Relaxed structures: amorphous SiO2/HfO2 with an oxide layer of 75% Sc and 25% Te

Each slab has the added oxide between SiO2 below and HfO2 above. Learned potentials melted, quenched and relaxed it. DFT then relaxed only its middle, for up to 12 steps.

A slab (Hf24O109Sc6Si24Te2), relaxed in r2SCAN:
165
Lattice="10.5 0 0 0 10.5 0 0 0 29" pbc="T T F"
O 8.393 4.509 5.124
O 8.244 7.063 5.114
O 7.973 9.884 5.199
O 0.347 5.81 5.335
O 7.394 2.097 5.466
O 5.726 4.216 5.599
O 3.001 4.612 5.628
Si 9.213 5.822 5.65
O 9.852 1.128 5.802
Si 7.237 3.66 5.903
Si 8.248 0.815 5.975
O 0.649 3.451 6.046
Si 8.273 8.459 5.956
Si 1.443 4.853 6.139
O 4.195 2.248 6.235
Si 4.308 3.884 6.322
O 9.821 8.393 6.392
Si 0.405 1.994 6.683
O 1.873 1.411 6.933
O 1.326 9.439 7.202
Si 3.43 1.327 7.323
O 9.158 5.789 7.277
O 7.431 8.527 7.371
O 3.8 10.243 7.427
O 7.784 0.582 7.529
O 7.485 3.846 7.516
O 1.698 5.361 7.669
Si 0.031 8.687 7.795
O 4.382 4.26 7.926
O 3.086 7.684 7.99
O 10.147 2.132 8.078
Si 2.68 9.255 8.05
Si 8.338 4.94 8.374
Si 7.905 9.722 8.409
Si 1.965 6.646 8.608
O 0.535 7.417 8.665
O 9.495 9.501 8.739
O 3.798 1.893 8.795
Si 4.406 3.317 9.228
O 7.416 5.88 9.344
O 9.237 4.154 9.437
Si 10.235 2.896 9.49
O 2.448 9.64 9.596
O 7.02 9.854 9.739
O 1.155 3.557 9.928
O 2.445 5.897 9.968
O 5.654 7.641 10.373
O 9.726 1.783 10.518
O 4.979 3.682 10.572
Si 6.839 6.537 10.705
Si 1.606 4.812 10.881
Si 6.587 8.876 10.949
Si 2.17 9.559 11.195
O 7.798 7.787 11.358
O 1.355 0.415 11.543
O 0.417 5.719 11.523
O 1.322 8.23 11.504
Si 10.334 0.908 11.761
O 6.457 5.545 11.885
O 3.55 9.563 11.995
O 9.351 10.21 12.03
O 2.407 4.155 12.108
O 6.081 9.642 12.258
Si 0.893 7.001 12.486
O 10.405 2.098 12.916
Te 8.743 3.139 12.96
O 6.442 3.287 13.18
Si 5.92 4.804 13.232
Si 4.659 9.744 13.152
O 2.224 6.472 13.277
O 10.16 7.363 13.402
Sc 8.951 8.849 13.394
Si 2.732 4.938 13.517
O 4.358 4.911 13.563
O 4.63 0.706 13.817
O 8.063 1.58 13.775
O 4.663 8.617 14.296
O 6.742 5.559 14.448
Hf 6.167 1.692 14.607
O 1.943 8.971 14.571
O 9.146 3.789 14.681
O 1.92 4.335 14.773
O 7.653 8.409 14.799
Te 1.218 0.14 14.965
O 9.846 10.11 14.964
Sc 6.002 7.368 15.102
O 7.177 0.505 15.752
Sc 8.849 1.757 15.928
O 6.484 3.163 15.929
O 4.266 6.457 15.884
Sc 3.049 8.064 16.093
Hf 0.47 4.071 16.16
O 0.393 2.075 16.305
Hf 7.738 4.938 16.279
O 9.708 5.699 16.375
Sc 8.329 9.3 16.508
O 1.541 10.31 16.769
O 6.787 6.785 16.93
O 8.921 3.465 17.161
O 9.111 0.544 17.456
O 1.755 7.498 17.491
O 4.566 1.056 17.552
O 4.018 4.221 17.616
Hf 4.931 6.057 17.732
Sc 5.484 2.77 17.829
O 4.212 8.025 17.829
O 1.21 4.643 17.919
O 9.256 7.997 17.877
O 6.693 4.651 18.087
Hf 0.111 6.546 18.148
O 7.102 9.388 18.058
Hf 0.569 0.84 18.338
O 2.008 2.128 18.925
O 7.048 2.178 18.976
O 1.972 9.946 19.134
Hf 7.915 0.41 19.196
Hf 3.631 0.681 19.235
Hf 8.393 3.741 19.186
Hf 2.83 4.034 19.218
O 9.067 5.697 19.322
Hf 7.693 7.752 19.261
Hf 2.845 8.042 19.366
O 3.833 6.011 19.487
O 9.881 10.155 19.519
O 9.807 2.319 19.575
O 4.373 2.626 19.684
O 1.045 6.802 19.95
O 4.351 9.468 20.021
O 7.493 9.401 20.432
O 6.467 6.83 20.644
O 8.923 7.705 20.968
O 8.311 3.771 21.194
O 3.161 4.221 21.304
O 5.792 0.839 21.413
O 8.499 0.943 21.442
O 5.689 4.286 21.423
O 3.228 7.691 21.428
Hf 9.586 9.751 21.378
O 3.179 0.841 21.464
O 0.407 4.313 21.647
Hf 10.237 6.31 21.63
Hf 4.669 2.567 21.8
Hf 4.775 6.101 21.83
Hf 9.836 2.511 21.907
O 0.479 0.654 21.972
Hf 4.575 9.78 22.143
O 0.5 8.258 22.177
Hf 7.35 7.522 22.501
O 5.374 8.049 22.632
Hf 7.261 4.214 22.825
O 8.653 5.947 22.837
Hf 1.955 4.316 22.95
O 8.089 9.422 22.94
Hf 7.129 0.901 22.978
Hf 2.054 1.037 23.111
Hf 2.195 7.663 23.087
O 3.302 2.637 23.34
O 6.022 2.653 23.308
O 3.38 5.929 23.349
O 6.223 5.888 23.327
O 0.925 6.072 23.391
O 0.824 2.646 23.512
O 8.498 2.57 23.46
O 2.756 9.618 23.535
O 5.513 10.457 23.718

A slab (Hf24O109Sc6Si24Te2), relaxed in r2SCAN:
165
Lattice="10.5 0 0 0 10.5 0 0 0 29" pbc="T T F"
O 4.413 2.258 5.252
O 3.94 5.146 5.302
O 2.058 3.404 5.441
O 4.41 7.723 5.556
O 5.436 10.142 5.643
O 2.868 0.084 5.713
O 1.858 6.798 5.711
Si 3.628 3.621 5.786
O 9.622 7.086 5.76
O 0.536 1.276 5.949
O 7.02 7.79 5.918
Si 4.308 0.776 6
Si 3.434 6.524 6.038
O 0.703 9.109 6.13
Si 5.616 8.594 6.207
O 10.113 3.799 6.281
Si 0.883 2.815 6.37
O 7.891 5.193 6.391
Si 0.564 7.515 6.388
Si 1.424 10.497 6.449
Si 8.194 6.815 6.511
O 8.135 2.381 7.102
Si 8.693 3.921 7.055
O 3.928 3.719 7.375
O 4.317 1.161 7.592
O 3.536 6.479 7.648
O 5.439 8.671 7.824
O 1.507 2.741 7.886
O 0.491 7.145 7.984
O 1.609 0.13 8.071
O 6.822 0.281 8.12
O 8.406 7.182 8.092
Si 4.563 2.6 8.329
Si 7.302 1.797 8.386
O 6.127 2.892 8.427
O 8.848 4.271 8.615
Si 1.221 1.483 8.873
Si 9.74 7.282 9.03
Si 6.03 9.64 8.974
Si 3.332 6.34 9.251
O 10.365 0.834 9.532
O 9.738 8.737 9.682
O 8.067 1.834 9.805
O 4.09 2.747 9.835
O 2.649 4.929 9.761
O 2.449 7.575 9.767
O 6.71 8.465 9.877
Si 8.452 5.036 9.987
O 7.075 5.834 9.984
O 5.166 0.035 10.05
O 4.725 6.525 10.057
O 1.698 2.29 10.239
O 9.66 6.111 10.153
Si 10.403 9.987 10.448
Si 2.797 3.462 10.47
Si 6.176 7.066 10.499
O 1.416 9.621 10.885
Si 2.101 8.19 11.226
Si 7.772 2.421 11.277
O 8.255 4.014 11.255
Si 5.495 0.598 11.593
O 6.219 2.099 11.568
O 9.569 10.185 11.802
O 1.038 7.122 11.866
O 2.985 3.641 12.08
O 6.236 7.282 12.12
O 6.734 10.153 12.064
O 3.337 8.341 12.203
O 8.743 1.98 12.489
O 4.282 0.558 12.62
O 0.485 4.602 12.935
Si 9.653 0.727 13.044
Si 0.403 6.228 13.035
Te 3.582 5.145 13.226
Te 7.228 8.617 13.161
O 9.312 6.474 13.284
O 0.691 1.129 13.408
O 5.282 4.563 13.59
Sc 3.823 9.459 13.732
Sc 8.866 4.379 13.754
Sc 1.222 2.966 14.11
O 5.806 9.092 14.314
O 9.182 0.029 14.403
O 1.088 6.627 14.473
O 9.833 2.882 14.749
O 2.976 4.151 14.697
O 7.31 7.181 14.698
O 7.291 3.667 14.758
O 2.19 9.76 14.949
O 3.818 7.592 15.094
Hf 9.188 7.038 15.454
Hf 0.421 0.227 15.586
Hf 5.434 3.757 15.602
O 9.243 5.114 15.641
Hf 1.942 7.88 15.73
O 1.533 2.012 15.822
Sc 5.661 7.434 15.848
O 0.005 8.662 15.874
Hf 8.559 3.001 16.365
O 5.445 5.451 16.541
O 6.596 2.538 16.831
O 9.254 1.083 16.989
O 4.1 2.811 16.99
O 8.254 7.388 17.125
O 1.569 0.217 17.521
O 1.809 7.048 17.495
Hf 2.317 2.253 17.678
O 5.355 7.784 17.811
O 5.408 0.246 17.991
O 8.96 3.81 18.095
O 1.613 4.002 18.177
Hf 5.386 2.138 18.556
Sc 5.342 5.858 18.636
Hf 8.82 0.44 18.837
Hf 1.672 5.769 18.936
O 10.116 9.203 18.916
O 6.064 4.052 18.951
Hf 8.708 7.707 18.983
Hf 5.272 9.222 19.123
O 7.487 9.352 19.155
Hf 1.474 9.954 19.309
O 3.441 1.676 19.354
O 3.321 9.304 19.398
O 7.251 1.633 19.519
O 3.538 6.149 19.547
O 0.082 1.127 19.599
Sc 7.934 4.117 19.602
O 7.186 6.355 19.568
O 10.361 6.478 19.558
O 1.743 2.799 21.174
O 5.244 2.796 21.171
O 8.745 2.796 21.172
O 1.743 8.049 21.181
O 5.242 8.047 21.176
O 8.748 8.046 21.179
O 1.746 0.271 21.371
O 5.246 0.27 21.368
O 8.749 0.27 21.371
O 1.745 5.523 21.373
O 5.244 5.522 21.372
O 8.747 5.521 21.371
Hf 3.496 1.386 21.656
Hf 6.998 1.384 21.656
Hf 10.497 1.386 21.658
Hf 3.495 6.637 21.664
Hf 6.996 6.635 21.662
Hf 10.496 6.637 21.665
Hf 1.744 4.049 22.759
Hf 5.245 4.047 22.757
Hf 8.746 4.047 22.758
Hf 1.746 9.302 22.764
Hf 5.246 9.3 22.76
Hf 8.748 9.299 22.762
O 3.497 2.755 23.127
O 6.995 2.755 23.125
O 10.493 2.754 23.13
O 3.501 8.006 23.136
O 6.993 8.007 23.131
O 10.493 8.004 23.14
O 3.494 5.195 23.187
O 6.995 5.195 23.185
O 10.495 5.194 23.187
O 3.495 10.448 23.184
O 6.997 10.447 23.183
O 10.498 10.446 23.187

A slab (Hf24O109Sc6Si24Te2), relaxed in r2SCAN:
165
Lattice="10.5 0 0 0 10.5 0 0 0 29" pbc="T T F"
O 0.461 9.756 5.13
O 0.655 1.933 5.235
O 9.621 7.134 5.325
O 3.019 0.403 5.563
O 9.746 4.379 5.629
Si 1.363 0.512 5.739
Si 9.87 8.713 5.824
O 8.379 9.39 5.813
Si 10.28 2.947 6.22
O 5.738 10.232 6.243
Si 9.252 5.818 6.273
Si 4.124 10.233 6.62
O 7.651 5.815 6.678
O 3.642 8.702 6.681
O 8.962 2.128 6.758
O 4.944 6.432 6.756
Si 7.14 9.61 6.87
O 2.16 6.698 7.22
O 0.056 8.493 7.276
O 1.25 0.537 7.356
Si 3.674 7.267 7.392
O 0.745 3.134 7.536
Si 6.43 6.566 7.471
O 6.796 8.162 7.534
O 10.139 5.967 7.629
Si 0.728 7.141 7.872
O 7.773 0.113 7.984
O 4.055 0.388 8.114
Si 8.644 1.46 8.21
Si 0.999 1.764 8.392
O 10.041 1.381 9.044
O 7.632 2.474 9.041
O 6.143 5.999 8.993
O 3.961 7.389 8.987
Si 3.761 1.238 9.429
O 2.261 1.876 9.391
O 4.879 2.458 9.442
O 1.054 7.473 9.429
Si 5.028 6.687 9.952
Si 6.411 2.366 10.067
O 5.685 7.886 10.739
O 3.971 0.38 10.778
O 6.473 0.995 10.899
O 4.325 5.54 10.866
Si 0.966 7.556 11.061
O 6.323 3.63 11.16
O 0.68 5.983 11.437
O 10.35 8.68 11.396
O 7.882 9.106 11.456
Si 5.226 0.489 11.839
O 9.428 0.722 11.877
Te 4.497 3.92 11.864
O 2.242 8.08 11.928
Si 6.544 8.401 11.987
O 0.083 3.403 12.226
Si 9.261 9.6 12.166
Si 0.099 5.025 12.62
O 5.625 9.625 12.598
Si 9.748 2.054 12.802
O 4.908 1.626 12.938
O 9.106 5.586 12.904
O 6.817 7.146 12.953
Sc 7.529 4.483 13.19
O 5.321 4.674 13.311
O 8.384 2.717 13.357
Si 2.58 8.32 13.545
O 9.169 9.197 13.748
O 0.274 1.271 13.829
O 1.032 5.289 13.937
O 3.676 7.201 13.902
O 3.057 9.818 13.937
O 1.186 7.918 14.422
Sc 5.342 6.503 14.524
O 2.677 2.259 14.61
Sc 8.258 7.405 14.565
Sc 4.126 0.837 14.701
O 7.231 5.372 14.941
Si 1.209 1.818 15.034
Si 0.862 6.436 15.112
O 6.335 8.051 15.219
O 9.79 6.396 15.621
O 4.936 2.949 15.696
O 0.331 3.004 15.705
Sc 10.034 9.964 15.79
O 1.308 0.629 16.144
O 8.942 1.098 16.08
O 8.592 8.688 16.231
O 5.312 0.289 16.288
Te 3.418 3.938 16.303
O 4.868 5.433 16.313
Sc 6.553 4.009 16.421
O 1.814 6.205 16.361
Hf 6.762 9.394 16.599
Si 9.59 2.466 16.652
O 8.578 3.725 16.751
Hf 9.058 5.685 17.58
O 3.295 2.517 17.799
O 0.223 4.691 17.927
O 6.932 5.386 17.947
O 6.201 7.999 17.932
O 10.492 9.883 17.927
O 10.302 2.158 18.107
O 6.345 2.74 18.063
O 3.334 4.953 18.113
O 3.294 10.471 18.198
Hf 1.447 0.805 18.35
O 10.281 7.168 18.267
O 3.323 7.513 18.294
Hf 5.123 1.042 18.4
Hf 1.627 6.206 18.446
Hf 5.029 6.302 18.406
O 6.942 10.445 18.402
O 8.761 4.924 19.533
Hf 10.374 8.708 19.575
Hf 3.321 3.617 19.715
Hf 10.343 3.57 19.667
Hf 6.994 3.802 19.651
Hf 6.628 8.927 19.726
Hf 3.273 9.005 19.679
O 5.13 4.837 19.821
O 1.484 10.046 19.935
O 1.606 2.239 20.001
O 1.613 4.809 19.983
O 4.988 10.124 19.952
O 4.874 2.244 20.114
O 1.532 7.551 20.109
O 8.483 8.128 20.067
O 8.527 2.487 20.189
O 5.099 7.539 20.155
O 3.282 3.509 21.796
O 6.784 3.51 21.796
O 10.285 3.508 21.799
O 3.286 8.759 21.794
O 6.788 8.761 21.793
O 10.288 8.761 21.792
O 3.284 0.982 21.989
O 6.787 0.984 21.99
O 10.285 0.981 21.992
O 3.286 6.233 21.991
O 6.783 6.232 21.991
O 10.282 6.233 21.993
Hf 1.534 2.096 22.28
Hf 5.036 2.097 22.278
Hf 8.536 2.098 22.282
Hf 1.534 7.346 22.276
Hf 5.035 7.348 22.277
Hf 8.532 7.346 22.279
Hf 3.284 4.76 23.381
Hf 6.782 4.76 23.381
Hf 10.283 4.76 23.382
Hf 3.284 10.01 23.378
Hf 6.786 10.011 23.378
Hf 10.285 10.008 23.38
O 1.534 8.715 23.747
O 5.037 8.716 23.748
O 8.535 8.715 23.75
O 1.535 0.656 23.806
O 5.034 0.656 23.803
O 8.534 0.657 23.808
O 1.535 3.465 23.753
O 5.034 3.464 23.751
O 8.536 3.466 23.753
O 1.534 5.906 23.804
O 5.034 5.906 23.805
O 8.531 5.906 23.807

A slab (Hf24O109Sc6Si24Te2), relaxed in r2SCAN:
165
Lattice="10.5 0 0 0 10.5 0 0 0 29" pbc="T T F"
O 3.448 8.718 5.126
O 0.634 7.739 5.281
O 6.03 9.548 5.256
O 8.596 8.468 5.614
O 4.009 0.845 5.722
Si 4.506 9.771 5.837
O 7.993 0.663 5.887
Si 2.166 7.961 5.852
O 9.42 3.087 6.006
Si 7.485 9.611 6.028
O 9.349 5.873 6.097
O 2.666 6.396 6.078
O 3.148 3.468 6.189
Si 9.773 7.464 6.17
O 10.472 0.589 6.272
Si 9.185 1.55 6.565
Si 3.411 1.947 6.785
Si 9.834 4.478 6.811
Si 2.521 4.906 6.786
O 0.948 4.583 6.96
O 1.863 9.152 6.966
Si 1.078 0.036 7.327
O 2.069 1.305 7.443
O 4.611 9.432 7.435
O 7.209 9.273 7.591
O 10.144 7.732 7.747
O 4.399 2.02 8.082
O 3.348 5.159 8.143
O 8.902 1.745 8.165
O 9.188 4.302 8.299
Si 5.838 8.989 8.389
O 0.243 10.16 8.667
O 5.655 7.423 8.778
Si 10.12 8.731 9.1
Si 8.965 2.998 9.172
Si 4.074 1.87 9.656
Si 3.05 4.739 9.713
O 8.665 9.102 9.742
O 6.086 9.758 9.845
O 3.212 0.584 9.979
O 3.302 3.204 10.036
O 7.579 3.238 9.96
O 10.239 2.835 10.112
O 3.725 8.143 10.122
Si 4.865 7.036 10.169
O 1.544 4.838 10.366
O 4.216 5.583 10.43
O 0.45 8.161 10.39
O 5.4 1.856 10.616
Si 7.559 9.846 10.631
O 7.79 0.901 11.027
Si 6.892 2.267 11.03
Si 0.606 3.719 11.15
Sc 3.744 9.706 11.186
O 5.899 7.109 11.444
Si 0.819 8.711 11.884
O 1.374 2.506 11.962
O 0.419 10.312 11.99
O 7.447 9.104 12.067
O 10.202 4.398 12.281
O 2.373 8.667 12.286
O 6.881 2.997 12.474
Si 6.275 8.131 12.627
Si 1.21 1.072 12.712
O 4.968 9.097 12.885
O 2.754 0.602 12.987
O 0.105 7.769 13.043
O 0.246 1.446 14.012
Si 7.078 3.462 14.02
O 6.812 7.495 14
Sc 0.125 3.706 14.068
Sc 3.29 9.559 14.107
Te 6.032 0.689 14.224
O 6.627 4.962 14.322
O 1.15 5.562 14.38
Si 0.771 7.121 14.371
O 8.574 3.096 14.503
O 2.053 3.295 14.655
O 2.139 7.984 14.783
O 6.039 2.501 14.888
O 7.674 0.279 14.986
Te 3.155 4.79 15.195
Si 6.671 6.366 15.172
O 4.862 10.383 15.409
O 2.252 0.051 15.615
Hf 9.297 1.318 15.579
O 10.44 7.468 15.743
O 5.267 6.61 15.931
O 10.499 2.898 16.193
O 7.939 6.302 16.189
Sc 1.999 1.944 16.272
O 10.217 10.213 16.327
O 3.667 3.375 16.396
Hf 1.357 8.971 16.4
O 2.773 5.819 16.766
Hf 9.315 6.873 17.509
O 8.614 1.433 17.637
O 3.001 8.698 17.656
Hf 4.403 6.775 17.792
O 3.22 1.381 17.918
O 5.749 1.403 18.023
O 10.489 5.18 18.048
O 5.571 8.505 18.015
O 8.41 8.672 17.951
O 0.675 1.43 18.086
O 5.359 5.003 18.122
O 0.411 8.445 18.137
Sc 4.482 3.096 18.221
Sc 9.853 3.169 18.166
Hf 4.456 10.254 18.308
Hf 9.659 10.26 18.411
O 8.063 3.464 19.141
O 8.071 6.501 19.107
O 2.817 3.481 19.33
O 2.911 6.631 19.293
Hf 7.101 1.611 19.44
Hf 1.482 5.109 19.507
Hf 7 8.482 19.467
Hf 1.932 1.544 19.582
Hf 6.769 5.025 19.569
Hf 1.851 8.412 19.594
O 3.011 10.191 19.768
O 8.162 10.38 19.759
O 5.682 3.18 20.022
O 0.393 3.26 19.978
O 5.691 6.83 20.002
O 0.462 10.242 20.015
O 5.672 10.2 19.965
O 0.504 6.823 20.103
O 1.601 5.014 21.648
O 1.598 1.526 21.653
O 6.848 1.516 21.654
O 6.85 5.018 21.651
O 1.6 8.517 21.652
O 6.851 8.512 21.654
O 4.323 1.516 21.847
O 9.571 1.52 21.845
O 4.325 5.015 21.844
O 9.574 5.018 21.841
O 4.325 8.515 21.845
O 9.576 8.521 21.847
Hf 0.192 3.269 22.135
Hf 5.44 3.267 22.137
Hf 0.192 6.767 22.132
Hf 5.443 6.765 22.137
Hf 0.189 10.271 22.137
Hf 5.44 10.265 22.138
Hf 2.855 1.517 23.236
Hf 8.105 1.518 23.237
Hf 2.856 5.015 23.233
Hf 8.108 5.016 23.235
Hf 2.856 8.514 23.235
Hf 8.106 8.515 23.236
O 1.563 3.273 23.61
O 6.815 3.27 23.607
O 1.564 6.766 23.604
O 6.815 6.767 23.611
O 1.562 10.273 23.607
O 6.812 10.266 23.607
O 4.005 3.266 23.661
O 9.256 3.268 23.66
O 4.005 6.765 23.661
O 9.256 6.766 23.657
O 4.002 10.264 23.66
O 9.253 10.269 23.663

A slab (Hf24O109Sc6Si24Te2), relaxed in r2SCAN:
165
Lattice="10.5 0 0 0 10.5 0 0 0 29" pbc="T T F"
O 0.962 0.732 5.41
O 6.463 9.793 5.356
O 8.982 10.395 5.417
O 3.79 0.089 5.638
O 8.366 7.775 5.594
O 9.45 2.54 5.658
O 7.145 3.904 5.737
Si 7.912 9.303 5.935
Si 9.97 1.032 6.018
O 9.337 5.275 5.967
O 4.889 5.607 6.04
O 4.597 8.189 6.085
Si 5.062 9.721 6.194
Si 2.286 0.317 6.274
O 4.737 3.018 6.28
Si 8.681 3.822 6.305
Si 5.747 4.28 6.472
Si 9.066 6.73 6.649
Si 4.341 6.861 6.945
O 0.046 7.358 6.979
O 1.889 9.407 6.986
O 2.49 1.681 7.148
O 2.732 6.909 7.291
Si 3.699 2.698 7.47
Si 1.471 7.931 7.543
O 9.979 0.842 7.634
O 7.829 9.237 7.569
O 5.452 10.163 7.734
O 8.748 3.639 7.925
O 8.011 6.479 7.909
O 3.157 4.156 8.01
O 6.177 4.528 8.023
O 5.326 6.929 8.255
O 0.675 4.201 8.649
Si 6.609 5.971 8.63
Si 6.807 9.943 8.624
O 4.516 2.015 8.689
O 7.804 0.601 9.189
Si 9.44 0.795 9.161
Si 9.746 3.721 9.223
O 1.222 8.108 9.152
Si 2.114 3.975 9.27
O 9.695 2.235 9.84
O 2.343 2.463 9.889
O 6.124 9.32 9.997
O 10.299 10.194 9.958
Si 3.891 2.045 10.16
O 6.754 5.954 10.227
O 9.775 4.728 10.533
Si 0.58 8.848 10.463
O 2.002 4.901 10.595
O 4.165 0.584 10.748
O 4.55 3.225 11.03
Si 5.357 10.097 11.198
O 10.069 8.01 11.364
O 1.91 9.258 11.404
Si 0.624 4.622 11.493
Si 6.831 6.007 11.854
O 6.498 0.335 12.055
O 0.491 3.227 12.24
O 8.416 6.076 12.25
O 3.14 7.07 12.295
O 4.544 9.215 12.323
Si 2.984 8.674 12.441
Si 4.904 3.692 12.536
O 6.223 4.62 12.468
O 6.081 7.206 12.612
O 1.031 5.612 12.758
O 3.6 4.53 13.123
Si 2.612 5.839 13.18
O 5.335 2.338 13.323
Te 9.362 7.329 13.298
Si 6.542 1.237 13.393
O 8.029 1.814 13.682
O 8.148 8.722 13.663
O 1.114 1.018 13.9
Sc 0.079 2.706 14.029
O 2.625 9.036 14.004
Sc 6.168 8.448 14.082
Te 0.55 9.913 14.571
O 6.37 0.25 14.71
O 2.579 6.282 14.759
O 8.632 6.369 14.859
O 9.215 3.173 15.54
O 1.126 3.567 15.497
O 9.665 0.243 15.704
Hf 7.921 1.533 15.737
O 5.188 7.474 15.691
O 6.716 3.21 15.755
O 3.997 3.267 15.846
Sc 8.006 4.84 15.786
Sc 3.125 8.081 15.782
Sc 2.707 4.618 15.992
O 1.475 9.831 16.221
Hf 5.354 3.185 17.182
Sc 0.006 3.373 17.197
O 6.69 5.406 17.221
O 1.921 7.49 17.303
O 6.604 1.353 17.386
O 9.292 5.165 17.505
O 4.108 5.319 17.497
O 6.735 8.787 17.529
O 9.106 1.659 17.585
Hf 5.51 7.021 17.59
O 4.081 8.777 17.596
O 4.172 1.443 17.737
Hf 0.015 0.056 17.75
O 1.401 4.839 17.83
O 9.728 8.534 17.779
O 1.139 1.87 18.015
Hf 0.18 6.686 18.087
Hf 5.422 10.318 18.097
O 6.646 3.427 19
O 1.568 10.112 19.007
Hf 2.75 1.456 19.109
Hf 7.869 5.098 19.078
Hf 2.903 5.253 19.143
Hf 2.7 8.472 19.111
Hf 8.066 8.631 19.097
Hf 7.87 1.751 19.176
O 6.807 6.928 19.199
O 3.571 3.359 19.526
O 4.157 6.919 19.488
O 6.801 10.402 19.519
O 9.327 10.427 19.516
O 9.173 3.406 19.608
O 1.484 6.827 19.628
O 9.287 6.792 19.606
O 4.026 10.281 19.652
O 8.104 1.619 21.241
O 8.104 5.115 21.241
O 8.106 8.613 21.239
O 2.851 1.613 21.255
O 2.852 5.102 21.262
O 2.854 8.601 21.255
O 5.375 1.615 21.439
O 5.377 5.113 21.445
O 0.132 8.615 21.446
O 5.378 8.611 21.435
O 0.129 1.615 21.451
O 0.13 5.113 21.454
Hf 4.257 3.363 21.741
Hf 9.513 3.365 21.733
Hf 4.259 6.861 21.74
Hf 9.515 6.865 21.729
Hf 4.261 10.361 21.732
Hf 9.516 10.365 21.73
Hf 1.597 1.611 22.842
Hf 6.845 1.615 22.824
Hf 1.595 5.11 22.846
Hf 6.848 5.115 22.826
Hf 1.596 8.61 22.84
Hf 6.848 8.614 22.821
O 2.888 3.355 23.219
O 8.135 3.369 23.198
O 2.887 6.859 23.214
O 8.136 6.869 23.193
O 2.888 10.356 23.203
O 8.135 10.365 23.191
O 0.445 3.362 23.27
O 5.696 3.365 23.26
O 0.444 6.865 23.266
O 5.697 6.868 23.26
O 0.445 10.363 23.267
O 5.697 10.365 23.254
